Relaxed structures: amorphous Sr55Si23Al22 oxide

A learned potential made each cell by melting and quenching, and set its density. DFT then relaxed only the atoms.

A cell of the glass (Al8O47Si8Sr19), relaxed in r2SCAN:
82
Lattice="10.824 0 0 0 10.824 0 0 0 10.824" pbc="T T T"
O 7.235 1.361 0.011
Si 5.743 1.561 0.612
Sr 0.545 8.219 0.705
O 2.296 3.09 0.918
O 4.58 6.277 0.854
O 3.055 8.387 1.088
Sr 9.382 2.069 1.248
O 0.77 0.306 1.258
O 2.002 5.945 1.288
O 5.129 0.27 1.364
Si 8.301 8.308 1.414
O 10.651 4.286 1.531
O 9.107 6.838 1.628
O 5.745 2.839 1.714
Si 3.318 6.89 1.652
O 9.341 9.472 1.846
O 7.926 4.196 1.863
Al 1.579 4.306 1.927
Al 9.358 5.212 2.288
O 6.917 8.312 2.261
Sr 2.908 10.716 2.469
Si 6.893 3.275 2.796
O 7.725 1.941 3.244
O 3.404 6.902 3.298
O 1.468 8.86 3.526
O 1.902 4.085 3.629
Sr 6.329 10.437 3.685
Sr 10.397 10.352 3.898
O 6.371 4.161 4.02
O 9.409 5.256 4.026
Sr 7.575 6.892 4.326
Si 2.733 8.15 4.283
O 3.956 9.208 4.408
O 2.72 1.377 4.569
O 10.762 1.996 4.749
Al 1.551 2.709 4.685
Sr 4.181 5.074 4.776
O 8.182 9.308 4.934
Sr 8.649 3.186 5.205
O 2.271 7.349 5.623
Sr 0.291 5.728 5.682
O 5.354 0.276 5.854
Al 3.71 0.906 5.97
O 5.962 6.543 6.042
O 1.685 3.571 6.288
Si 8.897 9.115 6.389
O 9.591 7.617 6.456
O 10.115 10.207 6.553
O 4.114 2.422 6.82
Sr 5.255 8.851 6.889
O 2.668 0.087 7.225
Sr 0.279 1.48 7.29
O 9.546 4.494 7.272
Al 3.059 3.636 7.4
O 4.022 5.107 7.37
Al 5.74 5.595 7.489
O 6.86 4.169 7.627
Sr 1.065 8.614 7.584
O 7.843 9.202 7.633
O 8.525 2.151 7.831
Sr 6.047 1.581 7.901
Si 8.388 3.755 8.158
Sr 8.611 6.938 8.698
O 3.184 8.67 8.808
Al 3.378 10.411 8.792
O 2.45 3.527 9.036
O 5.938 6.497 8.975
O 5.105 10.494 8.98
O 0.546 6.746 9.244
Sr 3.121 6.398 9.412
Sr 8.629 10.607 9.462
O 8.535 4.31 9.679
O 0.321 9.984 9.674
Sr 0.212 4.434 9.826
O 2.461 0.742 10.004
O 10.732 1.713 9.955
O 4.799 2.327 10.287
Al 3.032 2.482 10.324
Si 0.838 0.476 10.479
O 8 8.45 10.627
Sr 6.292 4.776 10.782
Sr 5.415 8.746 10.815

A cell of the glass (Al8O47Si8Sr19), relaxed in r2SCAN:
82
Lattice="10.824 0 0 0 10.824 0 0 0 10.824" pbc="T T T"
O 9.903 7.192 0.411
O 3.429 10.58 0.404
Al 8.642 5.872 0.727
O 7.146 6.781 0.786
O 10.818 2.086 1.024
Al 5.062 10.462 1.01
Sr 8.176 8.961 1.241
Sr 8.045 2.599 1.356
O 10.19 10.35 1.389
O 5.928 1.051 1.538
Sr 2.616 2.051 1.588
O 3.928 4.469 1.607
O 1.448 5.686 1.703
Sr 1.115 8.114 1.708
Si 10.563 0.917 2.173
O 8.734 5.039 2.324
O 5.028 9.416 2.435
Si 2.776 5.269 2.518
Sr 6.136 5.322 2.556
O 1.085 0.702 3.064
O 3.622 6.545 3.11
O 9.332 1.372 3.18
Al 5.624 1.461 3.204
O 6.544 2.932 3.422
O 3.926 1.503 3.455
O 7.362 8.591 3.543
O 2.283 4.186 3.603
Sr 10.734 4.771 3.806
Si 5.962 9.342 3.769
O 0.988 8.63 3.97
Sr 2.918 10.239 4.079
O 6.128 0.063 4.342
Al 4.105 6.894 4.781
O 5.003 8.493 4.854
Sr 10.27 10.337 4.853
O 5.346 5.616 5.002
Sr 8.011 2.518 5.148
Sr 3.333 2.903 5.289
Sr 8.08 7.145 5.366
O 10.523 6.607 5.504
Al 1.08 7.74 5.482
O 2.673 6.964 5.742
O 10.232 3.324 5.817
O 3.164 0.45 6.319
O 7.439 4.733 6.421
O 8.776 9.281 6.363
Si 5.799 4.983 6.505
O 1.184 9.159 6.573
O 0.286 0.951 6.748
O 5.183 3.5 6.817
Si 0.262 2.596 7.025
Sr 5.103 9.979 6.991
O 1.776 3.145 7.137
Al 1.707 10.722 7.143
Sr 9.703 5.317 7.514
O 5.297 6.102 7.541
O 8.134 7.262 7.905
Si 8.583 8.807 7.887
Sr 2.805 6.779 8.241
O 10.263 2.87 8.421
O 7.293 9.716 8.415
Sr 3.649 2.206 8.536
O 5.752 0.927 8.684
O 3.948 8.895 8.801
O 1.986 0.215 8.86
Sr 7.18 3.263 8.914
O 0.467 6.33 8.919
O 9.767 9.051 8.991
Si 6.828 0.054 9.505
Sr 5.921 7.301 9.568
Sr 10.454 0.59 9.745
Al 10.776 7.763 9.746
Al 2.768 9.736 9.791
O 8.018 1.008 10.03
O 1.424 8.652 10.199
O 2.76 3.542 10.337
O 3.926 6.01 10.254
O 5.417 3.753 10.364
O 8.708 4.552 10.376
Sr 0.408 4.355 10.459
Si 4.036 4.496 10.738
O 6.244 9.852 10.663

A cell of the glass (Al8O47Si8Sr19), relaxed in r2SCAN:
82
Lattice="10.824 0 0 0 10.824 0 0 0 10.824" pbc="T T T"
O 5.258 2.377 0.169
Al 8.475 2.569 0.29
O 5.775 9.982 0.34
O 8.083 0.835 0.531
Si 9.913 7.498 0.61
O 10.135 2.641 0.896
Sr 3.242 5.356 0.907
Sr 0.148 0.274 1.046
O 0.672 7.562 1.031
O 9.307 8.97 1.206
O 9.083 6.313 1.315
O 7.353 3.398 1.449
Al 6.764 0.037 1.452
O 4.984 7.431 1.504
Si 5.851 2.767 1.646
O 1.057 4.54 1.592
O 2.66 0.102 1.917
Sr 2.725 8.545 1.9
Si 0.16 3.33 2.131
Sr 6.838 5.838 2.13
O 6.031 1.352 2.413
O 4.965 3.902 2.41
O 0.969 2.032 2.66
O 7.313 9.72 2.707
Si 8.906 9.338 2.803
O 9.756 10.663 3.144
Sr 10.819 6.173 3.236
Al 2.366 1.176 3.275
O 10.084 3.779 3.421
O 3.246 5.761 3.495
Sr 8.275 1.906 3.785
O 9.271 8.154 3.842
Al 3.944 4.156 3.911
O 3.171 2.57 4.091
Sr 5.581 8.411 4.214
O 6.813 6.091 4.448
O 2.168 8.298 4.392
O 1.685 0.296 4.638
Al 2.84 6.719 4.97
O 6.981 3.127 5.303
Al 2.614 9.791 5.336
O 4.277 10.205 5.342
Sr 0.841 2.891 5.371
O 4.642 4.394 5.499
Al 6.409 4.763 5.539
O 1.6 5.545 5.538
Sr 10.502 9.783 5.462
O 8.55 0.621 5.821
O 6.936 9.153 5.959
O 4.023 7.302 6.114
Sr 4.677 1.748 6.197
Sr 8.349 7.158 6.169
O 10.734 7.151 6.747
Si 7.802 10.31 6.722
Si 0.692 5.749 6.926
O 10.599 4.407 7.036
O 1.759 9.818 6.985
O 6.913 5.33 7.159
O 1.195 1.696 7.447
O 8.989 9.451 7.454
Sr 7.695 2.618 7.552
Sr 4.881 9.224 7.603
Sr 4.301 5.527 7.717
O 6.81 0.196 7.81
Si 1.903 0.35 8.006
O 3.521 0.5 8.109
O 1.693 5.783 8.234
O 5.226 3.038 8.334
Sr 1.097 8.169 8.91
Sr 0.672 3.511 9.198
Sr 7.62 5.712 9.459
O 6.266 7.831 9.495
O 1.284 10.778 9.488
O 8.611 3.38 9.607
Sr 8.007 9.565 9.68
Si 4.712 3.441 9.798
O 9.645 7.582 9.849
O 3.097 3.439 10
O 5.265 4.923 10.213
O 3.513 8.589 10.195
Sr 3.687 0.406 10.529
Al 5.164 8.306 10.789

A cell of the glass (Al6O44Si8Sr19), relaxed in r2SCAN:
77
Lattice="10.6661 0 0 0 10.6661 0 0 0 10.6661" pbc="T T T"
Al 10.361 8.882 0.006
O 3.284 1.931 0.247
O 0.809 3.654 0.226
Al 6.805 4.463 0.223
Si 5.492 9.65 0.176
Sr 1.371 5.988 0.338
O 3.884 9.383 0.268
O 5.572 0.626 0.519
O 5.715 3.095 0.495
O 9.467 10.195 0.819
O 10.306 7.575 1.189
O 3.677 5.791 1.362
O 6.129 8.907 1.437
Sr 2.142 0.153 1.795
O 8.304 1.692 1.791
Sr 9.615 3.789 1.763
O 7.26 5.249 1.79
Si 9.231 0.412 2.241
Sr 8.06 7.881 2.258
Sr 4.168 7.897 2.538
O 10.651 0.999 2.769
Al 0.408 7.358 2.832
Sr 6.149 1.321 2.902
O 0.744 5.602 2.884
O 1.789 8.435 2.935
O 8.321 10.212 3.276
Si 6.852 4.982 3.358
Sr 3.092 4.605 3.525
O 2.841 2.136 3.593
O 5.746 3.849 3.634
O 3.945 10.425 3.76
O 6.294 6.48 3.948
O 9.805 7.622 4.007
O 8.222 4.557 4.117
Si 3.57 1.102 4.62
Sr 0.635 2.15 4.889
O 3.947 7.097 5.032
Sr 10.16 5.544 5.239
Sr 2.232 8.982 5.294
O 4.894 1.696 5.383
Si 5.516 6.841 5.448
Sr 8.695 9.124 5.506
O 2.488 0.761 5.82
O 1.825 4.376 5.836
Sr 6.802 3.329 5.921
O 10.123 0.364 6.111
O 6.23 8.172 6.08
O 9.263 2.891 6.387
O 5.638 5.587 6.484
O 7.531 0.847 6.656
Si 9.059 1.328 6.903
O 0.617 8.013 6.921
O 8.966 6.766 7.146
Sr 3.396 2.956 7.193
Sr 2.585 6.245 7.347
Sr 5.315 10.434 7.266
Si 10.252 7.311 7.991
O 3.169 9.339 7.957
Sr 1.026 0.032 8.051
Sr 6.859 7.153 8.341
O 9.495 1.287 8.469
O 1.644 2.292 8.575
Sr 10.185 3.717 8.675
O 0.405 6.076 8.672
O 5.1 1.808 8.842
O 9.651 8.362 9.126
O 6.183 9.403 9.411
O 3.236 4.394 9.466
O 3.311 7.035 9.576
Al 2.94 8.747 9.575
Al 2.196 3.049 10.043
O 5.889 5.655 9.992
Sr 7.83 1.264 10.087
O 8.293 3.831 10.247
O 1.345 9.293 10.225
Al 4.169 5.66 10.347
Si 4.837 1.947 10.425

A cell of the glass (Al8O47Si8Sr19), relaxed in r2SCAN:
82
Lattice="10.824 0 0 0 10.824 0 0 0 10.824" pbc="T T T"
O 5.095 10.117 0.196
O 2.695 4.697 0.56
Si 3.139 3.157 0.915
Sr 6.828 4.561 0.962
O 1.931 9.871 0.988
O 4.706 3.048 1.205
O 7.314 9.152 1.217
O 6.762 0.988 1.309
Al 8.35 1.784 1.383
O 8.75 5.88 1.379
O 10.625 7.981 1.381
Si 6.181 10.298 1.407
Sr 5.176 7.621 1.705
O 9.525 0.589 1.807
O 2.719 7.287 1.813
Al 1.427 8.494 1.892
Al 2.284 5.611 1.999
O 2.195 2.616 2.143
Al 10.09 6.483 2.273
O 0.67 5.501 2.531
O 8.026 2.99 2.597
Sr 3.11 0.276 2.785
O 5.462 10.085 2.885
O 5.909 5.767 3.061
Sr 9.12 9.237 3.116
O 3.175 4.913 3.393
O 1.145 8.889 3.636
Sr 10.24 2.076 3.723
Al 2.607 3.248 3.786
Sr 6.238 1.79 3.898
O 9.635 6.924 3.892
Sr 8.07 5.057 4.01
O 3.891 2.167 4.227
Al 4.666 5.477 4.212
O 10.354 10.651 4.836
O 1.251 3.205 4.878
Sr 1.203 6.636 4.913
Si 0.923 9.821 5.015
O 4.07 6.901 5.135
O 2.25 10.713 5.088
O 8.618 2.611 5.414
Sr 5.457 8.873 5.492
O 4.977 4.567 5.705
O 6.385 0.347 5.923
O 7.582 8.034 6.187
O 0.74 8.806 6.295
Sr 2.807 1.821 6.432
O 8.133 5.321 6.376
Al 3.949 5.78 6.567
Sr 10.478 4.023 6.775
O 2.252 5.547 6.798
Sr 8.919 0.444 6.882
Si 8.235 6.805 6.98
Sr 6.93 3.351 7.082
Si 5.754 0.373 7.433
O 9.821 6.928 7.419
O 4.872 1.709 7.682
O 4.978 9.79 7.751
Al 10.789 8.382 7.855
O 4.706 6.284 8.077
O 9.284 2.496 8.214
O 1.599 3.06 8.222
O 6.994 0.505 8.495
O 7.386 6.723 8.475
O 9.549 9.379 8.653
O 1.677 0.435 8.872
Sr 1.89 5.461 9.112
Si 5.971 5.972 9.058
O 1.075 7.841 9.112
O 6.237 4.395 9.273
Si 1.577 1.954 9.376
Sr 6.962 9.092 9.391
O 10.237 4.565 9.512
Sr 3.064 9.421 9.538
Si 9.713 3.037 9.672
Sr 5.536 1.897 10.052
Sr 9.533 6.762 10.102
O 0.169 2.105 10.244
O 2.859 2.22 10.41
O 5.795 6.757 10.456
Sr 10.667 10.41 10.646
O 8.487 2.731 10.718
